Relaxed structures from a DFT study of an O dangling bond (backed by one Si) near the interface of SiO2 on Si(111)

They can include metastable forms and reference structures, such as a clean host or a free molecule. Learned potentials proposed many of the starting structures, and made any amorphous part.

A periodic cell (H5O85Si182, net moment 1 μB), relaxed in r2SCAN:
272
Lattice="11.5491 0 0 0 13.3358 0 -0.2515 0.7446 30.4363" pbc="T T T"
Si 9.524 3.627 0.547
Si 7.604 0.196 0.633
Si 9.577 10.262 0.65
Si 11.43 0.284 0.673
Si 1.95 3.45 0.716
Si 0.023 6.891 0.691
Si 3.734 6.935 0.687
Si 1.844 10.275 0.698
Si 5.594 10.326 0.665
Si 3.769 0.388 0.757
Si 5.666 3.598 0.797
Si 7.607 6.849 0.83
Si 7.584 9.166 1.332
Si 7.637 2.459 1.384
Si 11.451 2.511 1.42
Si 1.841 12.52 1.42
Si 1.891 5.717 1.465
Si 9.606 5.809 1.472
Si 3.743 9.148 1.501
Si 11.485 9.131 1.459
Si 5.665 12.518 1.486
Si 9.537 12.472 1.467
Si 5.643 5.82 1.552
Si 3.815 2.499 1.735
Si 7.612 9.156 3.736
Si 7.639 2.468 3.773
Si 11.467 2.493 3.8
Si 1.868 5.772 3.83
Si 9.582 5.802 3.825
Si 3.768 9.147 3.847
Si 11.472 9.136 3.814
Si 1.843 12.495 3.796
Si 5.685 12.494 3.842
Si 9.543 12.478 3.82
Si 5.675 5.82 3.887
Si 3.787 2.484 4.025
Si 1.821 1.361 4.65
Si 9.552 1.368 4.602
Si 7.635 4.697 4.585
Si 11.487 4.694 4.638
Si 1.846 8.013 4.601
Si 9.532 8.041 4.585
Si 5.708 8.056 4.62
Si 3.757 11.379 4.623
Si 7.617 11.36 4.595
Si 11.475 11.367 4.598
Si 5.739 1.362 4.665
Si 3.774 4.718 4.716
Si 7.639 4.704 6.949
Si 1.833 1.357 7.009
Si 5.728 1.358 7.01
Si 9.553 1.367 6.966
Si 3.78 4.71 7.044
Si 11.486 4.699 6.988
Si 1.854 8.023 6.958
Si 5.713 8.049 6.979
Si 9.546 8.038 6.96
Si 3.769 11.373 6.987
Si 7.629 11.358 6.96
Si 11.474 11.367 6.96
Si 7.645 0.237 7.773
Si 11.458 0.242 7.787
Si 3.78 0.26 7.786
Si 1.85 3.586 7.792
Si 5.727 3.593 7.765
Si 9.554 3.592 7.752
Si 3.784 6.941 7.777
Si 7.628 6.925 7.77
Si 11.479 6.93 7.759
Si 1.84 10.245 7.753
Si 5.704 10.268 7.776
Si 9.555 10.257 7.768
Si 1.857 3.591 10.14
Si 5.738 3.592 10.11
Si 9.559 3.597 10.103
Si -0.054 6.93 10.121
Si 3.788 6.929 10.126
Si 7.631 6.928 10.139
Si 1.837 10.237 10.11
Si 5.711 10.263 10.136
Si 9.562 10.261 10.138
Si 7.639 13.573 10.126
Si 11.457 13.577 10.147
Si 3.783 0.259 10.154
Si -0.082 2.479 10.9
Si 3.808 2.511 10.9
Si 7.655 2.462 10.896
Si 1.872 5.815 10.929
Si 5.701 5.803 10.923
Si 9.573 5.823 10.895
Si 3.773 9.152 10.896
Si 7.643 9.158 10.933
Si 1.845 12.454 10.895
Si 5.716 12.48 10.945
Si -0.079 9.136 10.96
Si 9.537 12.473 10.976
Si -0.073 2.484 13.245
Si 3.825 2.539 13.247
Si 7.673 2.457 13.245
Si 9.595 5.827 13.242
Si 3.768 9.147 13.238
Si 1.838 12.437 13.241
Si 1.888 5.816 13.294
Si 5.698 5.791 13.284
Si -0.09 9.123 13.34
Si 7.654 9.159 13.299
Si 5.717 12.48 13.312
Si 9.514 12.482 13.353
Si 1.897 1.366 13.861
Si 5.728 1.4 14.038
Si -0.041 4.702 14.05
Si 7.679 4.693 13.954
Si 5.708 8.04 13.971
Si 3.779 11.355 14.044
Si 9.584 1.386 14.141
Si 1.876 8.033 14.096
Si -0.106 11.364 14.095
Si 3.783 4.725 14.21
Si 9.529 8.001 14.167
Si 7.603 11.349 14.213
Si 1.935 1.341 16.143
Si 7.71 4.656 16.266
Si 5.701 8.036 16.286
Si 5.72 1.413 16.379
Si -0.006 4.729 16.397
Si 3.748 11.341 16.389
Si 9.609 1.415 16.534
Si 1.872 8.033 16.456
Si 11.383 11.354 16.453
Si 9.509 7.92 16.566
Si 7.563 11.327 16.635
Si 3.783 4.731 16.659
Si 0.076 13.618 17.087
Si 3.809 13.582 17.055
Si 1.822 3.45 17.174
Si 5.825 3.642 17.187
Si 7.466 6.789 17.188
Si 1.785 10.282 17.152
Si 7.616 13.646 17.197
Si 9.64 3.692 17.279
Si -0.012 6.912 17.289
Si 3.862 7.058 17.343
Si 9.508 10.143 17.338
Si 5.572 10.153 17.303
H 3.761 13.619 18.535
O 1.521 2.994 18.741
O 6.921 6.466 18.728
O 0.544 13.79 18.661
O 7.41 0.54 18.814
O 6.191 3.867 18.783
O 1.69 10.367 18.777
O 9.753 3.939 18.907
O 4.143 7.452 18.937
O 5.256 9.851 18.907
O 9.567 9.915 18.974
Si 1.186 1.637 19.575
Si 6.579 5.172 19.688
Si 0.23 6.827 19.666
Si 4.549 8.733 19.891
H 1.293 5.849 19.959
O 7.99 11.66 20.034
O 10.285 6.291 20.105
O 0.612 8.352 20.097
Si 1.636 9.602 20.207
Si 8.025 13.265 20.168
O 2.525 1.085 20.278
Si 9.551 4.843 20.264
Si 8.918 10.382 20.387
O 9.53 13.794 20.352
O 7.954 4.924 20.494
O 3.166 9.224 20.555
O 0.097 1.934 20.715
O 5.31 5.366 20.668
O 5.56 8.49 21.143
O 8.005 9.255 21.081
O 1.139 10.691 21.276
O 10.065 10.778 21.423
O 7.184 13.728 21.426
Si 10.62 0.919 21.452
O 4.767 1.383 21.523
O 10.164 4.156 21.56
Si 3.169 1.473 21.706
O -0.137 12.944 21.946
Si -0.114 11.332 22.049
O 2.72 2.97 22.117
Si 6.721 9.174 22.07
Si 5.141 5.545 22.284
Si 6.02 0.876 22.395
O 1.244 6.715 22.397
O 6.298 10.652 22.589
O 9.974 1.792 22.656
O 6.609 6.123 22.662
O 3.905 6.473 22.714
Si 10.451 3.342 22.91
O 2.659 13.782 22.858
O 5.108 4.123 23.071
O 6.615 2.03 23.335
O 0.438 3.314 23.291
O 5.551 13.005 23.333
Si 2.377 6.375 23.407
Si 2.013 3.422 23.523
O 7.092 8.43 23.475
O -0.04 10.918 23.59
Si 6.019 11.576 23.884
O 2.437 4.852 24.033
Si 7.006 6.901 24.003
Si 5.997 3.288 24.118
O 9.718 4.024 24.161
Si 2.289 0.744 24.418
O 8.406 6.343 24.627
O 2.429 2.329 24.655
O 0.755 13.678 24.687
O 7.229 4.068 24.781
O 4.803 11.046 24.8
O 7.322 11.748 24.846
H 9.864 13.114 24.846
O 2.28 7.201 24.859
O 2.272 10.89 24.938
O 5.781 6.618 25.048
Si 0.684 10.618 24.991
Si 8.64 4.784 25.057
O 5.063 2.818 25.352
O 0.494 9.081 25.355
O 3.3 13.252 25.372
Si 3.522 11.662 25.574
Si 11.105 13.116 25.615
Si 1.425 7.927 25.991
O 0.02 11.622 26.078
Si 7.531 11.971 26.436
O 9.057 4.673 26.622
Si 5.717 6.256 26.624
O 7.521 13.54 26.828
O 10.896 0.701 26.922
Si 5.098 3.239 26.907
O 0.323 7.118 26.914
O 8.931 11.288 26.883
O 5.807 4.693 27.024
O 2.45 8.555 27.109
O 7.016 7.032 27.159
O 3.741 11.433 27.169
O 4.345 6.76 27.28
O 6.356 11.252 27.255
O 3.635 3.305 27.569
O 5.912 2.12 27.737
O 8.483 2.416 27.819
O 10.922 3.198 27.839
O 10.628 9.374 27.812
Si 7.304 1.347 27.947
O 1.543 1.78 27.905
Si 9.397 3.734 27.889
Si -0.059 1.691 28.027
Si 10.909 7.776 28.034
Si 3.721 8.068 27.966
O 4.868 9.206 27.996
Si 5.001 10.812 27.974
O 9.461 7.052 28.078
Si 9.304 10.271 28.079
Si 7.964 7.625 28.28
O 8.061 9.239 28.265
Si 2.682 2.631 28.665
O 9.18 4.457 29.333
O 9.459 11.124 29.447
O 7.321 14.048 29.438
O 11.073 1.083 29.472
O 0.015 7.582 29.503
O 3.327 7.706 29.492
O 5.056 11.329 29.501
O 3.498 1.569 29.598
O 1.991 3.812 29.565
H 1.613 10.98 29.643
O 7.28 7.206 29.672
H 5.252 4.352 29.753

A periodic cell (H5O85Si182, net moment 1 μB), relaxed in r2SCAN:
272
Lattice="11.5491 0 0 0 13.3358 0 -0.2515 0.7446 30.4363" pbc="T T T"
Si 7.576 0.189 0.633
Si 9.51 3.62 0.57
Si 9.569 10.257 0.644
Si 11.415 0.284 0.673
Si 1.935 3.45 0.722
Si 0.01 6.883 0.679
Si 3.712 6.937 0.662
Si 1.834 10.276 0.694
Si 5.585 10.313 0.669
Si 3.754 0.385 0.755
Si 5.652 3.592 0.794
Si 7.596 6.842 0.826
Si 7.575 9.159 1.327
Si 7.618 2.451 1.387
Si 11.437 2.507 1.427
Si 11.474 9.123 1.446
Si 1.824 12.519 1.414
Si 1.876 5.717 1.455
Si 5.621 5.819 1.531
Si 9.591 5.806 1.473
Si 3.727 9.143 1.495
Si 5.642 12.508 1.483
Si 9.518 12.469 1.452
Si 3.799 2.494 1.732
Si 7.606 9.156 3.734
Si 7.628 2.467 3.776
Si 11.459 2.493 3.807
Si 1.861 5.776 3.825
Si 9.575 5.805 3.828
Si 3.759 9.147 3.843
Si 11.465 9.135 3.806
Si 1.833 12.499 3.792
Si 5.673 12.493 3.84
Si 9.533 12.479 3.809
Si 5.663 5.823 3.873
Si 3.779 2.486 4.024
Si 1.812 1.363 4.648
Si 9.541 1.367 4.599
Si 7.622 4.7 4.575
Si 11.479 4.696 4.635
Si 1.836 8.014 4.596
Si 9.525 8.043 4.582
Si 5.698 8.056 4.612
Si 3.744 11.38 4.616
Si 7.606 11.362 4.586
Si 11.463 11.368 4.584
Si 5.727 1.361 4.664
Si 3.765 4.72 4.708
Si 7.632 4.71 6.942
Si 11.467 11.373 6.947
Si 1.83 1.364 7.008
Si 5.722 1.363 7.011
Si 9.548 1.369 6.965
Si 3.776 4.718 7.039
Si 11.484 4.706 6.987
Si 1.85 8.031 6.955
Si 9.543 8.045 6.959
Si 5.708 8.056 6.974
Si 3.763 11.382 6.98
Si 7.625 11.365 6.954
Si 9.547 3.597 7.742
Si 1.832 10.255 7.74
Si 7.638 0.242 7.773
Si 11.454 0.246 7.779
Si 3.774 0.266 7.785
Si 1.846 3.593 7.789
Si 5.721 3.598 7.759
Si 3.779 6.947 7.773
Si 7.622 6.93 7.761
Si 11.476 6.936 7.756
Si 5.695 10.277 7.763
Si 9.55 10.266 7.76
Si 11.461 0.249 10.141
Si 1.86 3.601 10.14
Si 5.737 3.601 10.107
Si 9.559 3.604 10.096
Si -0.048 6.941 10.12
Si 3.79 6.941 10.124
Si 7.632 6.938 10.131
Si 1.834 10.254 10.097
Si 5.705 10.281 10.124
Si 9.563 10.276 10.131
Si 7.638 13.582 10.13
Si 3.783 0.272 10.156
Si -0.082 2.485 10.887
Si 3.808 2.522 10.903
Si 7.653 2.472 10.891
Si 1.876 5.824 10.929
Si 5.701 5.811 10.916
Si 9.574 5.832 10.879
Si -0.079 9.151 10.946
Si 3.766 9.169 10.879
Si 7.636 9.173 10.905
Si 1.846 12.466 10.896
Si 5.709 12.492 10.949
Si 9.539 12.487 10.973
Si -0.067 2.487 13.233
Si 7.678 2.474 13.243
Si 9.606 5.839 13.226
Si 3.762 9.173 13.221
Si 1.848 12.454 13.248
Si 3.834 2.553 13.257
Si 1.904 5.825 13.301
Si 5.707 5.804 13.28
Si -0.082 9.145 13.328
Si 7.646 9.182 13.265
Si 5.713 12.499 13.324
Si 9.527 12.504 13.354
Si 1.902 1.381 13.866
Si 7.691 4.708 13.942
Si 5.696 8.062 13.927
Si 5.734 1.419 14.05
Si -0.034 4.704 14.022
Si 9.585 1.409 14.143
Si 1.876 8.046 14.081
Si 9.523 8.025 14.107
Si -0.099 11.38 14.094
Si 3.774 11.366 14.069
Si 3.798 4.736 14.224
Si 7.609 11.368 14.184
Si 1.95 1.362 16.154
Si 5.685 8.077 16.235
Si 7.749 4.693 16.257
Si 5.745 1.442 16.401
Si 0.023 4.712 16.374
Si 3.751 11.356 16.433
Si 9.618 1.455 16.548
Si 9.487 7.969 16.499
Si 1.892 8.052 16.451
Si 11.404 11.379 16.459
Si 7.588 11.354 16.599
Si 3.829 4.748 16.694
Si 7.451 6.843 17.106
Si -0.048 6.925 17.075
Si 0.071 13.647 17.081
Si 3.823 13.608 17.064
Si 1.855 3.469 17.186
Si 5.888 3.674 17.212
Si 1.774 10.276 17.18
Si 7.634 13.66 17.193
Si 9.666 3.739 17.304
Si 3.873 7.079 17.338
Si 5.611 10.181 17.27
Si 9.515 10.169 17.306
H 3.769 13.658 18.543
O 0.509 0.481 18.671
O 6.872 6.582 18.651
O 7.438 0.516 18.821
O 1.529 3.014 18.76
O 6.361 3.93 18.794
O 1.607 10.241 18.813
O 9.838 4.052 18.931
O 4.151 7.504 18.935
O 5.388 9.858 18.894
O 9.547 9.899 18.943
Si 1.169 1.655 19.572
Si 6.678 5.294 19.638
H 1.615 5.853 19.902
Si 4.654 8.762 19.864
O 8.03 11.658 20.097
Si 8.041 13.264 20.184
O 2.496 1.069 20.281
Si 9.666 4.878 20.33
Si 1.749 9.584 20.274
O 8.094 5.257 20.418
O 0.855 8.227 20.382
Si 8.967 10.372 20.374
O 9.536 13.811 20.399
O 10.726 6.127 20.471
O 5.384 5.409 20.621
O 3.313 9.325 20.568
O 0.097 1.961 20.739
Si 0.714 6.645 20.752
O 5.645 8.46 21.128
O 8.085 9.256 21.133
O 1.26 10.677 21.349
O 10.182 10.736 21.347
O 7.176 13.744 21.425
Si 10.662 0.897 21.467
O 4.742 1.364 21.514
O 9.903 3.978 21.628
Si 3.147 1.441 21.7
O -0.053 12.925 21.885
Si -0.043 11.322 22.029
O 2.694 2.94 22.129
Si 6.776 9.162 22.08
Si 5.157 5.545 22.22
O 1.194 6.476 22.314
Si 5.997 0.86 22.384
O 3.838 6.439 22.602
O 6.302 10.623 22.598
O 6.585 6.138 22.668
O 10.068 1.675 22.765
O 2.644 13.764 22.866
Si 10.388 3.261 22.97
O 5.08 4.135 23.015
O 0.398 3.458 23.22
O 6.557 2.022 23.338
O 5.533 12.98 23.312
Si 2.403 6.287 23.391
Si 1.961 3.378 23.514
O 7.13 8.414 23.493
O -0.054 10.932 23.581
Si 6.007 11.559 23.879
O 2.429 4.811 24.028
Si 7.01 6.887 24.017
Si 5.94 3.293 24.093
O 9.692 3.912 24.26
Si 2.242 0.706 24.42
O 8.407 6.292 24.615
O 2.314 2.3 24.662
O 2.142 7.219 24.699
O 0.712 13.624 24.664
O 7.178 4.063 24.753
O 4.781 11.038 24.788
O 7.306 11.741 24.842
O 2.252 10.875 24.945
H 9.818 13.086 24.87
O 5.767 6.605 25.043
Si 0.66 10.629 24.987
Si 8.598 4.735 25.087
O 4.971 2.871 25.314
O 0.455 9.081 25.314
O 3.267 13.241 25.376
Si 3.507 11.649 25.578
Si 11.065 13.099 25.626
Si 1.377 7.926 25.945
O -0.007 11.608 26.089
Si 7.523 11.954 26.435
Si 5.712 6.239 26.627
O 8.976 4.655 26.655
O 7.525 13.52 26.829
O 10.886 0.705 26.915
Si 5.066 3.236 26.889
O 0.304 7.107 26.875
O 8.922 11.263 26.869
O 5.807 4.675 27.013
O 2.466 8.508 27.003
O 7.004 7.028 27.146
O 6.341 11.237 27.242
O 3.729 11.42 27.167
O 4.326 6.727 27.265
O 3.615 3.313 27.569
O 5.888 2.087 27.657
O 10.889 3.198 27.817
O 10.621 9.354 27.791
Si 7.274 1.325 27.945
O 1.524 1.797 27.889
O 8.455 2.396 27.852
Si 9.36 3.719 27.917
Si 3.705 8.048 27.936
O 4.851 9.184 27.944
Si -0.075 1.699 28.026
O 9.45 7.033 28.045
Si 10.895 7.757 28.021
Si 4.992 10.791 27.97
Si 9.299 10.255 28.074
Si 7.957 7.61 28.276
O 8.056 9.223 28.252
Si 2.663 2.635 28.671
O 9.165 4.452 29.35
O 9.455 11.11 29.434
O 7.248 14.037 29.433
O 11.061 1.092 29.466
O 0.005 7.556 29.481
O 3.282 7.724 29.456
O 5.048 11.288 29.495
O 3.481 1.566 29.588
O 1.969 3.814 29.562
H 1.606 10.982 29.637
H 5.245 4.333 29.748
O 7.276 7.191 29.663

A periodic cell (H5O85Si182, charge +1), relaxed in HSE06:
272
Lattice="11.5491 0 0 0 13.3358 0 -0.2515 0.7446 30.4363" pbc="T T T"
Si 9.518 3.615 0.576
Si 7.583 0.198 0.656
Si 11.427 0.284 0.695
Si 1.944 3.452 0.746
Si 0.011 6.885 0.689
Si 3.716 6.936 0.67
Si 1.836 10.28 0.721
Si 5.586 10.312 0.68
Si 9.573 10.255 0.665
Si 3.76 0.389 0.782
Si 5.661 3.593 0.826
Si 7.602 6.845 0.845
Si 7.577 9.162 1.345
Si 7.627 2.455 1.412
Si 11.444 2.507 1.443
Si 1.832 12.52 1.442
Si 1.879 5.72 1.464
Si 5.626 5.823 1.545
Si 9.597 5.802 1.481
Si 3.73 9.141 1.506
Si 11.479 9.124 1.466
Si 5.648 12.507 1.494
Si 9.525 12.47 1.464
Si 3.806 2.497 1.756
Si 7.609 9.158 3.747
Si 7.635 2.469 3.794
Si 11.463 2.494 3.819
Si 1.864 5.778 3.831
Si 9.58 5.803 3.834
Si 11.469 9.136 3.822
Si 1.839 12.499 3.812
Si 5.678 12.492 3.849
Si 9.537 12.48 3.82
Si 5.667 5.826 3.885
Si 3.764 9.146 3.853
Si 3.783 2.486 4.044
Si 9.547 1.366 4.609
Si 7.626 4.703 4.582
Si 11.484 4.697 4.64
Si 1.841 8.014 4.603
Si 9.528 8.042 4.588
Si 5.702 8.058 4.62
Si 3.751 11.378 4.625
Si 7.61 11.363 4.595
Si 11.466 11.369 4.595
Si 1.816 1.364 4.659
Si 5.733 1.36 4.671
Si 3.768 4.723 4.715
Si 7.636 4.712 6.945
Si 1.833 1.364 7.015
Si 5.726 1.362 7.014
Si 9.552 1.369 6.971
Si 3.78 4.719 7.043
Si 11.488 4.706 6.989
Si 1.854 8.031 6.958
Si 9.546 8.045 6.962
Si 5.711 8.057 6.979
Si 3.768 11.381 6.986
Si 7.627 11.366 6.961
Si 11.47 11.375 6.955
Si 9.551 3.597 7.739
Si 1.836 10.255 7.739
Si 7.642 0.242 7.773
Si 11.457 0.248 7.784
Si 3.778 0.267 7.785
Si 1.85 3.593 7.787
Si 5.725 3.598 7.755
Si 3.783 6.948 7.771
Si 7.625 6.931 7.76
Si 11.479 6.936 7.753
Si 5.699 10.275 7.771
Si 9.552 10.266 7.758
Si 11.463 0.25 10.143
Si 1.864 3.599 10.135
Si 5.741 3.601 10.1
Si 9.559 3.603 10.09
Si -0.046 6.941 10.114
Si 3.794 6.941 10.119
Si 7.631 6.938 10.126
Si 1.839 10.257 10.092
Si 5.708 10.28 10.133
Si 9.564 10.28 10.126
Si 7.639 13.582 10.126
Si 3.786 0.272 10.153
Si -0.08 2.491 10.882
Si 3.813 2.522 10.895
Si 7.655 2.471 10.883
Si 1.88 5.822 10.911
Si 5.703 5.809 10.907
Si 9.575 5.831 10.863
Si -0.076 9.152 10.927
Si 3.763 9.165 10.877
Si 7.644 9.169 10.904
Si 1.849 12.467 10.89
Si 5.712 12.494 10.945
Si 9.54 12.489 10.967
Si -0.067 2.477 13.228
Si 7.678 2.469 13.231
Si 3.839 2.553 13.244
Si 9.597 5.835 13.209
Si 3.773 9.178 13.221
Si 1.85 12.454 13.237
Si 1.917 5.818 13.28
Si 5.708 5.802 13.268
Si -0.081 9.16 13.304
Si 7.641 9.191 13.265
Si 5.714 12.503 13.314
Si 9.526 12.507 13.343
Si 1.909 1.382 13.853
Si 7.687 4.702 13.929
Si 5.699 8.054 13.925
Si 5.736 1.421 14.045
Si -0.032 4.713 13.98
Si 1.865 8.04 14.04
Si 9.582 1.41 14.138
Si 9.537 8.023 14.073
Si -0.099 11.388 14.082
Si 3.777 11.372 14.062
Si 3.805 4.732 14.216
Si 7.609 11.375 14.177
Si 1.957 1.354 16.136
Si 7.738 4.68 16.242
Si 5.688 8.085 16.232
Si 5.745 1.438 16.393
Si 0.026 4.652 16.353
Si 1.941 8.083 16.433
Si 3.758 11.361 16.419
Si 11.399 11.39 16.441
Si 9.618 1.452 16.539
Si 9.435 7.997 16.492
Si 7.581 11.359 16.583
Si 3.84 4.745 16.679
Si -0.054 6.934 16.706
Si 7.424 6.811 17.105
Si 3.825 13.608 17.06
Si 0.077 13.656 17.07
Si 1.889 3.451 17.184
Si 5.888 3.662 17.219
Si 1.772 10.307 17.167
Si 7.632 13.659 17.19
Si 9.643 3.734 17.296
Si 3.898 7.062 17.345
Si 5.61 10.186 17.27
Si 9.514 10.201 17.309
H 3.761 13.658 18.537
O 0.529 0.48 18.649
O 6.871 6.556 18.648
O 1.536 3.005 18.744
O 7.432 0.501 18.81
O 6.355 3.923 18.793
O 1.614 10.241 18.789
O 9.838 4.07 18.906
O 4.154 7.513 18.927
O 5.381 9.861 18.883
O 9.527 9.916 18.935
Si 1.18 1.645 19.565
Si 6.678 5.276 19.652
H 1.608 5.859 19.87
Si 4.654 8.773 19.865
O 8.025 11.665 20.112
Si 8.035 13.271 20.183
O 2.508 1.069 20.27
Si 9.678 4.889 20.312
O 0.861 8.225 20.327
Si 1.745 9.591 20.255
O 8.103 5.243 20.41
O 10.732 6.149 20.397
Si 8.956 10.376 20.38
O 9.533 13.813 20.365
O 3.306 9.332 20.549
O 5.392 5.39 20.637
O 0.097 1.943 20.716
Si 0.717 6.654 20.732
O 5.641 8.475 21.124
O 8.075 9.254 21.119
O 1.243 10.68 21.316
O 10.178 10.716 21.344
Si 10.649 0.893 21.445
O 7.181 13.781 21.412
O 4.741 1.351 21.517
O 9.963 4.01 21.605
Si 3.149 1.433 21.7
O -0.086 12.916 21.876
Si -0.052 11.315 22.024
O 2.693 2.931 22.119
Si 6.779 9.156 22.087
Si 5.153 5.532 22.24
O 1.194 6.489 22.285
Si 6 0.858 22.388
O 3.828 6.423 22.603
O 6.315 10.607 22.621
O 10.036 1.687 22.719
O 6.576 6.133 22.678
O 2.635 13.758 22.857
Si 10.389 3.26 22.952
O 5.079 4.129 23.038
O 0.396 3.403 23.222
O 5.557 12.962 23.295
O 6.54 2.015 23.353
Si 2.388 6.283 23.384
Si 1.959 3.36 23.506
O 7.149 8.396 23.482
O -0.033 10.918 23.568
Si 6.017 11.552 23.895
O 2.395 4.805 24.003
Si 7.018 6.878 24.025
Si 5.941 3.288 24.116
O 9.688 3.92 24.226
Si 2.248 0.699 24.415
O 2.335 2.292 24.65
O 8.412 6.28 24.618
O 2.114 7.204 24.691
O 0.721 13.623 24.669
O 7.188 4.053 24.759
O 4.781 11.039 24.79
O 7.305 11.742 24.865
H 9.825 13.123 24.891
Si 0.666 10.623 24.983
O 2.255 10.874 24.955
Si 8.607 4.725 25.087
O 5.783 6.614 25.058
O 4.979 2.878 25.342
O 0.459 9.078 25.311
O 3.277 13.236 25.362
Si 3.511 11.648 25.582
Si 11.079 13.103 25.639
Si 1.365 7.914 25.947
O -0.013 11.6 26.072
Si 7.514 11.949 26.46
O 9.006 4.633 26.647
Si 5.72 6.247 26.641
O 10.933 0.687 26.942
Si 5.078 3.247 26.914
O 0.289 7.109 26.881
O 8.914 11.268 26.897
O 7.505 13.51 26.859
O 5.817 4.686 27.024
O 2.459 8.479 27.004
O 7.005 7.036 27.168
O 3.732 11.434 27.172
O 4.333 6.73 27.272
O 6.334 11.221 27.253
O 3.635 3.327 27.606
O 5.903 2.103 27.679
O 8.472 2.382 27.84
O 10.903 3.183 27.828
O 10.615 9.354 27.797
O 1.548 1.811 27.913
Si 9.377 3.702 27.919
Si 3.698 8.04 27.943
O 4.824 9.19 27.948
Si 7.281 1.33 27.962
Si -0.048 1.694 28.048
Si 10.889 7.76 28.032
Si 4.983 10.792 27.98
O 9.447 7.034 28.061
Si 9.298 10.253 28.092
Si 7.959 7.614 28.295
O 8.058 9.223 28.272
Si 2.679 2.646 28.7
O 9.174 4.423 29.357
O 7.262 0.731 29.458
O 11.094 1.094 29.491
O -0.006 7.568 29.493
O 3.289 7.718 29.467
O 9.462 11.094 29.458
O 5.05 11.278 29.508
O 3.485 1.575 29.622
O 1.983 3.822 29.591
O 7.287 7.2 29.685
H 1.604 10.996 29.666
H 5.258 4.332 29.782
